Relaxed structures from a DFT study of the reaction Si-O + H2O → Si-OH + H-O of one molecule with one Si-O bond in amorphous SiOₓ with x = 1.75 (modelled as Si40O70)

They can include metastable forms, forms that only their symmetry keeps from distorting, and reference structures, such as a clean host or a free molecule. Many lattices were held, and may come from another functional. Learned potentials proposed many of the starting structures, and made any amorphous part.

A cell of the film after the reaction (2 H, 71 O and 40 Si atoms), relaxed in r2SCAN+rVV10:
113
Lattice="11.7108 -0.0934 -0.024 -0.0935 11.9076 -0.0671 -0.0239 -0.0672 11.7924" pbc="T T T"
Si 10.495 4.702 0.032
Si 7.843 5.91 0.146
O 1.934 5.962 0.059
O 11.068 6.228 0.152
O 0.185 1.279 0.4
Si 5.957 3.723 0.41
O 6.375 5.28 0.417
Si 8.439 0.122 0.495
O 8.958 4.793 0.535
O 10.708 9.87 0.725
Si 6.288 9.931 0.9
O 6.89 11.448 0.907
O 11.339 3.706 0.961
O 8.084 7.232 1.009
O 3.696 4.874 1.237
Si 0.321 2.441 1.508
O 4.816 9.861 1.583
O 8.998 1.01 1.739
O 1.911 2.652 1.739
H 3.346 5.64 1.713
O 5.989 3.177 1.928
Si 7.701 8.435 2.009
Si 10.503 9.76 2.33
O 2.668 8.577 2.591
O 9.063 9.074 2.618
O 11.234 1.859 2.821
O -0.009 8.945 2.907
Si 3.845 9.687 2.852
Si 9.978 0.847 3.037
Si 2.831 3.044 3.032
O 10.467 11.231 3.023
O 3.134 11.122 3.116
Si 5.092 3.571 3.246
O 6.846 7.816 3.236
Si 1.344 8.355 3.543
O 2.104 4.389 3.575
O 5.198 5.164 3.625
O 1.095 6.789 3.897
O 2.654 1.743 4.011
O 4.771 9.232 4.115
Si 3.301 0.32 4.368
O 9.137 1.217 4.377
Si 5.921 8.138 4.527
O 5.72 2.852 4.575
Si 1.892 5.576 4.628
O 4.873 0.427 4.75
O 1.675 9.183 4.87
Si 4.908 6.074 4.953
O 3.294 6.218 5.126
Si 5.835 1.515 5.491
O 2.341 11.69 5.546
Si 8.126 0.911 5.626
O 6.911 8.767 5.662
O 8.1 11.195 5.759
O 1.134 4.84 5.851
Si 2.018 10.199 6.046
O 5.418 5.302 6.275
Si 7.239 10.079 6.551
O 3.334 9.61 6.798
O 5.805 10.749 6.899
O 5.197 1.738 7.009
O 8.638 1.714 6.966
O 0.733 10.31 7.006
Si 0.987 4.5 7.424
O 0.997 7.738 7.459
O 7.11 3.811 7.576
O 11.191 3.887 7.671
Si 6.191 5.134 7.662
Si 4.478 10.281 7.7
O 7.1 6.455 7.907
O 8.023 9.729 7.912
O 1.881 3.259 8.008
Si 8.278 2.803 8.146
Si 0.402 9.138 8.06
O 10.53 8.973 8.22
O 3.895 11.656 8.329
O 9.594 5.761 8.423
Si 1.463 6.506 8.423
Si 4.764 1.166 8.466
Si 10.022 4.217 8.728
O 3.046 6.617 8.796
Si 9.045 8.887 8.845
O 4.95 9.204 8.782
O 5.146 4.976 8.893
Si 8.362 6.703 8.906
O 3.762 2.149 9.287
Si 2.187 2.569 9.444
O 1.231 9.495 9.388
O 6.026 1.006 9.467
O 1.285 1.263 9.793
Si 4.16 5.922 9.793
O 0.552 6.71 9.753
Si 7.322 1.826 10.024
O 10.514 4.088 10.284
Si 4.815 8.765 10.321
O 7.938 6.181 10.376
O 5.01 7.169 10.41
O 9.1 9.467 10.361
O 10.924 11.348 10.363
H 4.448 2.805 10.663
O 2.096 3.623 10.674
O 8.274 0.855 10.882
O 3.385 9.227 10.899
Si 1.809 9.543 10.887
Si 0.648 0.312 10.954
O 6.894 2.922 11.146
O 6.023 9.446 11.141
Si 9.863 10.531 11.32
Si 0.72 6.831 11.359
O 1.593 11.069 11.404
O 4.456 3.339 11.496
Si 3.064 4.75 11.459
O 1.045 8.378 11.73
